Relaxed point defects in NbTaO5 (P21/m)

Each is one defect in a periodic cell, named by the atoms that it adds and removes. Nearby atoms may have rearranged, and its site needn't be the most stable one. Unless it was free, the lattice is the bulk crystal's, which may come from another functional.

Nb in place of one O atom (Nb17O79Ta16, charge +5), loosely relaxed in r2SCAN:
112
Lattice="0.0881 7.6599 -7.85 0.0881 -7.6599 -7.85 -12.9486 0 -0.0151" pbc="T T T"
O -5 -0.779 -13.8
O -11.425 0.858 -13.79
O -1.18 -0.969 -13.673
O -9.58 1.419 -12.143
Nb -11.464 -2.973 -12.027
Ta -5.032 -0.82 -11.951
Ta -5.021 2.993 -11.97
O -0.706 -2.975 -11.856
O -11.965 -1.062 -11.887
O -7.339 -0.766 -11.895
O -9.584 -2.823 -11.817
O -5.566 -2.711 -11.812
O -5.678 1.083 -11.817
O -3.137 2.881 -11.826
O -7.235 2.987 -11.823
O -3.155 -0.872 -11.73
O -11.964 2.74 -11.726
Ta -7.713 -2.72 -11.625
Nb -1.262 -1.073 -11.555
Nb -11.517 0.841 -11.603
O -0.629 0.846 -11.591
Nb -1.245 2.825 -11.553
Ta -7.752 1.121 -11.523
O -4.958 -4.607 -9.861
O -11.472 -2.909 -9.859
O -5.142 -0.821 -9.877
O -5.06 2.967 -9.884
O -11.534 4.588 -9.9
O -7.771 -2.647 -9.771
O -1.135 -1.226 -9.751
O -11.173 0.65 -9.812
O -7.943 1.062 -9.756
O -7.605 4.906 -9.772
O -1.17 -4.808 -9.714
O -1.243 2.825 -9.749
Nb -11.663 -6.953 -8.097
Ta -7.459 -6.632 -8.115
Nb -11.459 -2.961 -8.081
O -0.711 -6.837 -7.965
O -7.064 -4.696 -7.975
Ta -4.965 -4.635 -8.026
Ta -5.043 -0.88 -8.031
O -0.694 0.776 -7.952
O -12.012 2.686 -7.958
Ta -5.037 2.92 -8.043
Nb -11.457 4.593 -8.035
Ta -4.989 6.699 -8.016
O -5.481 -6.616 -7.947
O -3.165 -1.037 -7.907
O -5.588 1.028 -7.917
O -7.22 2.93 -7.888
O -9.585 4.732 -7.912
O -3.134 6.548 -7.889
O -11.92 -4.925 -7.779
O -3.094 -4.686 -7.761
O -9.564 -3.529 -7.82
O -5.567 -2.764 -7.836
O -7.267 -0.888 -7.821
Nb -11.451 0.828 -7.802
O -3.174 2.734 -7.823
O -5.54 4.84 -7.845
O -11.998 6.457 -7.776
O -7.21 6.794 -7.806
O -0.614 -2.995 -7.702
Ta -7.716 -2.855 -7.723
O -11.877 -1.102 -7.696
O -9.581 0.947 -7.652
Ta -7.687 1.012 -7.699
O -0.76 4.594 -7.74
Ta -7.694 4.831 -7.69
Nb -1.235 -4.892 -7.602
Nb -1.286 -1.085 -7.631
Nb -1.285 2.675 -7.615
Nb -1.254 6.479 -7.621
O -8.74 -6.297 -6.784
Nb -10.374 -5.314 -6.306
O -5.139 -4.727 -5.96
O -11.537 4.476 -5.978
O -7.795 -2.804 -5.88
O -5.076 -0.779 -5.94
O -11.683 0.908 -5.892
O -7.588 1.122 -5.851
O -5.134 2.973 -5.937
O -7.729 4.845 -5.854
O -1.156 -5.084 -5.804
O -11.212 -3.435 -5.848
O -1.284 -0.992 -5.825
O -1.193 2.589 -5.806
O -9.628 1.077 -4.17
Ta -5.084 -0.828 -4.098
Ta -5.099 3.014 -4.103
O -0.764 -2.96 -4.012
Nb -11.521 -2.905 -4.006
O -5.598 -2.756 -3.992
O -12.036 -1.042 -4.025
Nb -11.515 0.918 -4.013
Ta -7.759 1.102 -3.951
O -3.208 -0.885 -3.865
O -7.262 -0.808 -3.932
O -5.613 1.098 -3.879
O -3.209 2.939 -3.947
Ta -7.758 -2.719 -3.754
O -9.642 -2.632 -3.837
O -12.031 2.778 -3.792
O -7.28 2.999 -3.829
Nb -1.323 -1.028 -3.695
O -0.738 0.868 -3.744
Nb -1.339 2.797 -3.683
O -5.185 -0.868 -2.001
O -11.166 0.692 -1.985
O -8.128 1.032 -1.983
O -1.197 -1.182 -1.89

Nb in place of one O atom (Nb17O79Ta16, charge +7), loosely relaxed in r2SCAN:
112
Lattice="0.0881 7.6599 -7.85 0.0881 -7.6599 -7.85 -12.9486 0 -0.0151" pbc="T T T"
O -4.968 -0.972 -13.791
O -1.234 -0.961 -13.684
O -9.484 1.423 -12.058
O -11.852 -0.928 -12.005
Ta -5.007 2.807 -11.997
O -9.571 -3.011 -11.871
Nb -11.462 -2.881 -11.938
O -7.312 -0.95 -11.925
Ta -5 -1.006 -11.945
O -3.122 2.771 -11.903
O -5.561 -2.896 -11.793
O -5.627 0.9 -11.804
Ta -7.705 -2.91 -11.736
O -0.667 -2.872 -11.743
O -3.137 -0.953 -11.679
O -0.584 0.928 -11.745
O -11.957 2.833 -11.681
O -7.169 2.792 -11.718
Nb -1.24 -0.976 -11.559
Nb -11.417 0.943 -11.57
Nb -1.238 2.826 -11.601
Ta -7.677 0.911 -11.457
O -4.835 -4.791 -9.886
O -11.313 -2.581 -9.871
O -5.195 -0.991 -9.863
O -5.032 2.832 -9.895
O -11.386 4.923 -9.875
O -1.467 -4.789 -9.766
O -7.872 -2.694 -9.804
O -1.07 -0.977 -9.756
O -11.264 0.773 -9.815
O -1.265 2.895 -9.797
O -7.747 4.833 -9.78
O -7.867 0.785 -9.702
O -12.19 -4.729 -8.26
O -7.046 -4.767 -8.225
Ta -4.965 -4.729 -8.061
Nb -11.514 -2.889 -8.105
Ta -5.049 2.819 -8.053
Nb -11.773 -6.694 -7.964
Ta -7.489 -6.7 -8.043
Ta -7.714 -2.937 -7.959
Ta -5.046 -0.964 -8.021
O -11.966 2.858 -8.022
Ta -5.024 6.608 -8.023
O -3.158 6.582 -7.962
O -5.501 -6.717 -7.926
O -0.79 -6.706 -7.864
O -3.173 -0.941 -7.937
O -5.618 0.915 -7.901
O -0.686 0.942 -7.898
O -7.267 2.835 -7.936
Nb -11.475 4.738 -7.883
O -5.58 4.733 -7.879
O -0.721 4.75 -7.856
O -9.613 -3.611 -7.813
O -5.635 -2.86 -7.846
O -0.654 -2.805 -7.787
O -3.182 2.799 -7.786
O -9.596 4.791 -7.821
O -3.16 -4.355 -7.678
O -7.338 -1.026 -7.676
Nb -11.486 0.939 -7.653
O -9.598 0.971 -7.692
Nb -1.288 2.839 -7.651
Ta -7.706 4.739 -7.694
O -11.985 6.697 -7.692
O -7.231 6.699 -7.73
Nb -1.303 -4.68 -7.65
O -11.887 -0.988 -7.638
Nb -1.299 -0.918 -7.637
Ta -7.721 0.929 -7.626
Nb -1.294 6.609 -7.639
O -8.591 -6.089 -6.684
O -11.049 -6.065 -6.319
O -5.219 -4.892 -5.98
O -5.233 2.816 -5.954
O -1.099 -4.84 -5.858
O -8.042 -3.371 -5.948
O -11.202 -3.331 -5.935
O -5.072 -0.954 -5.927
O -1.117 2.834 -5.85
O -11.601 4.609 -5.945
Nb -9.679 -4.545 -5.823
O -1.306 -0.887 -5.822
O -7.639 1.048 -5.79
O -11.651 1.147 -5.824
O -7.699 4.664 -5.845
O -11.962 -0.952 -4.055
Ta -5.095 -0.987 -4.09
O -9.652 0.95 -4.1
Ta -5.093 2.837 -4.128
O -3.213 2.832 -4.13
O -9.627 -3.46 -4.013
O -5.68 -2.927 -4.009
O -0.706 -2.885 -3.974
O -7.371 -1.018 -4.024
Ta -7.783 0.93 -3.867
O -5.652 0.913 -3.873
Nb -11.614 -2.856 -3.85
O -3.227 -1.012 -3.829
Nb -11.516 1.002 -3.849
O -0.739 0.953 -3.798
Ta -7.725 -2.928 -3.722
Nb -1.335 -0.945 -3.716
O -7.292 2.841 -3.748
O -12.043 2.881 -3.679
Nb -1.363 2.868 -3.717
O -5.28 -1.027 -2.012
O -1.141 -1 -1.913
O -8.155 0.837 -1.932
O -11.18 0.877 -1.866

Nb in place of one O atom (Nb17O79Ta16, charge +2, atomic moments summing to 0.8 μB), loosely relaxed in r2SCAN:
112
Lattice="0.0881 7.6599 -7.85 0.0881 -7.6599 -7.85 -12.9486 0 -0.0151" pbc="T T T"
O -4.978 -0.93 -13.798
Nb -0.409 0.929 -13.832
O -1.218 -0.872 -13.653
O -7.518 0.959 -13.691
Nb -11.432 -2.885 -11.983
Ta -5.017 -0.966 -11.963
O -9.529 0.959 -11.985
Ta -5.015 2.884 -11.964
O -0.697 -2.878 -11.861
O -11.943 -0.946 -11.859
O -11.943 2.857 -11.855
O -5.505 -2.877 -11.819
O -7.163 -0.957 -11.77
O -5.494 0.96 -11.769
O -7.162 2.876 -11.77
O -9.55 -2.856 -11.731
O -3.133 -1.03 -11.717
Nb -11.387 0.957 -11.743
O -0.79 0.952 -11.737
O -3.13 2.954 -11.728
Ta -7.666 -2.873 -11.589
Ta -7.637 0.96 -11.617
Nb -1.256 -1.052 -11.526
Nb -1.254 2.962 -11.534
O -5.057 -4.764 -9.876
O -11.58 -2.913 -9.867
O -5.069 -0.967 -9.871
O -11.676 0.951 -9.859
O -5.064 2.887 -9.872
O -11.582 4.833 -9.866
O -1.182 -4.599 -9.805
O -7.631 -2.869 -9.756
O -7.743 0.959 -9.787
O -7.63 4.787 -9.755
O -1.14 -1.038 -9.725
O -1.144 2.93 -9.735
Nb -11.412 -6.7 -8.136
O -0.789 -6.697 -8.117
Ta -5.072 -4.778 -8.044
Nb -11.482 -2.874 -8.046
Ta -5.052 -0.957 -8.04
Nb -11.484 0.956 -7.97
Ta -5.051 2.876 -8.041
Nb -11.484 4.79 -8.044
Ta -5.072 6.698 -8.043
O -5.56 -6.699 -7.909
O -3.176 -4.821 -7.87
Nb -1.3 -4.733 -7.884
O -9.59 -2.881 -7.894
O -11.991 -0.955 -7.878
O -3.158 -0.975 -7.864
O -9.605 0.957 -7.86
O -5.555 0.96 -7.895
O -0.787 0.956 -7.876
O -11.99 2.869 -7.884
O -3.157 2.894 -7.865
O -9.592 4.8 -7.892
Nb -1.302 6.65 -7.872
O -3.179 6.759 -7.87
O -11.987 -4.835 -7.767
O -7.213 -4.781 -7.84
O -5.542 -2.867 -7.845
O -7.216 -0.953 -7.844
O -7.215 2.872 -7.844
O -5.541 4.787 -7.845
O -7.214 6.7 -7.839
O -11.993 6.755 -7.755
O -9.595 -6.702 -7.689
Ta -7.678 -6.7 -7.664
Ta -7.71 -2.863 -7.669
O -0.724 -2.861 -7.734
Nb -1.274 -0.943 -7.652
Ta -7.701 0.96 -7.676
Nb -1.273 2.862 -7.658
Ta -7.711 4.782 -7.669
O -0.725 4.769 -7.747
O -11.692 0.959 -5.982
O -11.506 4.756 -5.951
O -5.067 -4.811 -5.949
O -11.499 -2.845 -5.95
O -5.095 -0.929 -5.95
O -5.092 2.848 -5.95
O -1.301 -4.932 -5.816
O -7.735 -2.866 -5.833
O -1.226 -0.884 -5.822
O -7.707 0.959 -5.847
O -1.227 2.796 -5.824
O -7.734 4.783 -5.833
Nb -11.519 -2.862 -4.133
Ta -5.111 -0.95 -4.117
Nb -11.528 0.956 -4.147
Ta -5.112 2.868 -4.117
O -5.593 -2.865 -3.969
O -0.787 -2.875 -4.025
O -12.052 -0.946 -3.959
O -9.649 0.957 -4.019
O -12.052 2.857 -3.956
O -9.638 -2.889 -3.878
O -7.269 -0.952 -3.911
O -3.22 -0.918 -3.924
O -5.621 0.959 -3.922
O -3.219 2.835 -3.924
O -7.269 2.87 -3.911
Nb -1.333 -0.945 -3.808
O -0.82 0.956 -3.805
Nb -1.333 2.857 -3.819
Ta -7.753 -2.869 -3.738
Ta -7.764 0.959 -3.747
O -11.59 0.955 -2.083
O -1.264 -1.146 -1.956
O -5.147 -0.977 -2.026
O -7.853 0.959 -1.909

Nb in place of one O atom (Nb17O79Ta16, charge +4, atomic moments summing to 0.7 μB), loosely relaxed in r2SCAN:
112
Lattice="0.0881 7.6599 -7.85 0.0881 -7.6599 -7.85 -12.9486 0 -0.0151" pbc="T T T"
O -4.952 -0.904 -13.807
Nb -0.098 0.479 -13.77
O -1.389 -1.067 -13.681
O -7.555 1.019 -13.666
O -12.009 -0.853 -12.248
Nb -11.445 -2.926 -11.997
Ta -5.05 -0.944 -11.98
Ta -5.017 2.913 -11.987
O -9.523 0.966 -11.907
O -3.097 2.909 -11.927
O -5.522 -2.854 -11.815
O -0.689 -2.932 -11.763
O -9.577 -2.834 -11.775
O -7.17 -0.932 -11.783
O -5.502 0.99 -11.773
O -0.739 0.853 -11.728
O -11.915 2.793 -11.73
O -7.152 2.908 -11.731
Ta -7.677 -2.849 -11.587
O -3.169 -1.025 -11.648
Ta -7.611 0.991 -11.579
Nb -1.251 2.863 -11.631
Nb -1.321 -1.099 -11.507
Nb -11.337 0.948 -11.546
O -4.966 -4.733 -9.871
O -11.592 -2.642 -9.909
O -5.121 -0.925 -9.881
O -4.973 2.928 -9.887
O -11.606 4.961 -9.85
O -1.236 -4.783 -9.767
O -7.667 -2.825 -9.76
O -11.575 0.609 -9.77
O -7.742 0.982 -9.757
O -1.227 2.846 -9.822
O -1.109 -1.091 -9.712
O -7.661 4.836 -9.746
Nb -11.408 -6.648 -8.169
Nb -11.465 -2.801 -8.084
Ta -5.065 -0.912 -8.06
Ta -5.07 2.925 -8.057
Ta -5.125 6.748 -8.066
O -0.697 -6.73 -7.996
O -11.933 -4.788 -8.006
Ta -5.073 -4.728 -8.043
O -11.97 2.874 -8.031
Nb -11.506 4.832 -8.044
O -3.216 6.852 -7.954
O -5.575 -6.647 -7.904
O -7.208 -4.734 -7.863
Nb -1.305 -4.727 -7.903
O -9.597 -2.79 -7.91
O -5.557 -2.824 -7.859
O -3.164 -0.918 -7.923
O -5.562 1.01 -7.895
O -0.775 0.966 -7.895
O -7.208 2.917 -7.858
O -5.56 4.828 -7.858
O -0.757 4.765 -7.856
O -9.627 4.878 -7.855
Nb -1.384 6.63 -7.873
O -7.216 -0.91 -7.815
Nb -11.467 0.984 -7.831
O -9.608 1.018 -7.809
O -3.153 2.92 -7.827
O -7.233 6.748 -7.808
O -9.609 -6.629 -7.687
O -3.157 -4.685 -7.737
O -0.758 -2.896 -7.695
Ta -7.71 -2.818 -7.659
O -12.018 -0.951 -7.694
Nb -1.298 -0.927 -7.658
Nb -1.295 2.858 -7.723
Ta -7.732 4.826 -7.661
Ta -7.688 -6.641 -7.636
Ta -7.685 1.003 -7.646
O -12.039 6.831 -7.462
O -5.143 -4.774 -5.962
O -11.499 -3.035 -5.97
O -5.06 -0.894 -5.957
O -5.083 2.893 -5.953
O -11.61 4.581 -5.951
O -1.005 -5.359 -5.918
O -11.703 1.059 -5.93
O -1.148 2.823 -5.85
O -7.757 -2.852 -5.828
O -1.324 -0.889 -5.832
O -7.703 1.016 -5.824
O -7.736 4.797 -5.83
Nb -11.51 -2.895 -4.169
O -0.807 -2.948 -4.097
O -12.066 -0.996 -4.113
Ta -5.106 -0.93 -4.13
Nb -11.506 0.926 -4.069
Ta -5.123 2.896 -4.127
O -5.595 -2.84 -3.973
O -9.644 0.957 -4
O -3.196 2.851 -3.966
O -9.649 -2.881 -3.875
O -3.211 -0.966 -3.877
O -7.262 -0.928 -3.926
O -5.611 0.987 -3.923
Nb -1.341 2.804 -3.889
O -7.253 2.896 -3.881
Nb -1.331 -1.01 -3.819
O -0.809 0.921 -3.842
O -12.006 2.828 -3.793
Ta -7.754 -2.84 -3.729
Ta -7.743 0.977 -3.72
O -11.58 0.606 -2.078
O -1.202 -1.126 -1.962
O -5.202 -0.935 -2.039
O -7.856 0.979 -1.892

Nb in place of one O atom (Nb17O79Ta16, charge +6, atomic moments summing to 0.9 μB), loosely relaxed in r2SCAN:
112
Lattice="0.0881 7.6599 -7.85 0.0881 -7.6599 -7.85 -12.9486 0 -0.0151" pbc="T T T"
O -4.943 -0.974 -13.798
O -1.272 -0.983 -13.68
Ta -5.009 -1.002 -11.95
O -11.883 -0.944 -12.012
O -9.527 1.339 -12.01
Ta -5.024 2.807 -12.009
O -9.572 -3.046 -11.882
Nb -11.468 -2.911 -11.922
O -7.313 -0.952 -11.936
O -3.135 2.762 -11.927
O -5.558 -2.894 -11.791
O -5.629 0.901 -11.826
Ta -7.711 -2.906 -11.726
O -0.679 -2.894 -11.72
O -3.146 -0.971 -11.661
O -0.615 0.911 -11.739
O -11.985 2.804 -11.694
O -7.172 2.795 -11.714
Nb -1.244 -0.992 -11.554
Nb -1.253 2.814 -11.602
Nb -11.429 0.913 -11.548
Ta -7.702 0.913 -11.475
O -4.797 -4.786 -9.888
O -11.298 -2.559 -9.858
O -5.205 -0.973 -9.869
O -5.017 2.831 -9.9
O -11.376 4.903 -9.882
O -1.536 -4.812 -9.763
O -7.873 -2.663 -9.804
O -1.067 -0.981 -9.75
O -11.294 0.74 -9.789
O -1.294 2.882 -9.797
O -7.75 4.839 -9.783
O -7.853 0.79 -9.714
O -12.216 -4.724 -8.289
O -7.041 -4.755 -8.236
Ta -4.958 -4.712 -8.064
Nb -11.518 -2.879 -8.08
Ta -5.044 2.826 -8.06
Nb -11.773 -6.685 -8.003
Ta -7.456 -6.695 -8.008
Ta -5.043 -0.95 -8.03
O -3.17 -0.925 -7.963
O -11.971 2.858 -8.026
Ta -5.018 6.608 -8.03
O -3.151 6.58 -7.996
O -5.476 -6.71 -7.93
O -0.808 -6.71 -7.865
Ta -7.704 -2.921 -7.935
O -5.618 -2.846 -7.862
O -5.612 0.928 -7.899
O -0.691 0.949 -7.891
O -7.266 2.844 -7.946
O -5.567 4.735 -7.884
O -0.724 4.749 -7.855
Nb -11.476 4.76 -7.892
O -9.603 -3.591 -7.835
O -0.665 -2.804 -7.78
O -3.182 2.81 -7.769
O -9.597 4.825 -7.792
Nb -1.308 -4.685 -7.654
O -7.322 -1.005 -7.683
O -9.601 0.983 -7.685
Ta -7.704 4.75 -7.698
O -12.007 6.693 -7.691
O -7.21 6.696 -7.732
O -3.165 -4.319 -7.644
O -11.915 -0.974 -7.631
Nb -1.293 -0.912 -7.633
Ta -7.717 0.938 -7.627
Nb -11.49 0.956 -7.646
Nb -1.28 2.846 -7.647
Nb -1.29 6.616 -7.634
O -8.433 -6.146 -6.54
O -10.958 -6.083 -6.425
O -5.238 -4.88 -5.991
O -5.25 2.82 -5.958
O -1.092 -4.863 -5.865
Nb -9.644 -4.523 -5.894
O -11.21 -3.204 -5.946
O -7.993 -3.249 -5.947
O -5.056 -0.945 -5.932
O -11.615 4.589 -5.933
O -1.338 -0.874 -5.818
O -7.634 1.063 -5.788
O -11.655 1.158 -5.809
O -1.112 2.828 -5.845
O -7.681 4.654 -5.847
O -3.215 2.808 -4.165
O -11.983 -0.971 -4.051
Ta -5.099 -0.985 -4.093
O -9.653 0.944 -4.11
Ta -5.101 2.836 -4.132
O -9.621 -3.428 -4.018
O -5.676 -2.921 -4.009
O -0.721 -2.905 -3.978
O -7.367 -1.004 -4.012
Nb -11.593 -2.905 -3.888
Ta -7.794 0.932 -3.851
O -5.648 0.917 -3.872
Nb -11.529 0.961 -3.853
O -3.23 -1.033 -3.812
O -0.743 0.937 -3.78
Ta -7.739 -2.923 -3.736
Nb -1.33 -0.977 -3.712
O -7.288 2.842 -3.725
Nb -1.373 2.847 -3.71
O -12.057 2.862 -3.653
O -5.291 -1.02 -2.015
O -1.133 -1.018 -1.91
O -11.133 0.845 -1.87
O -8.167 0.849 -1.906
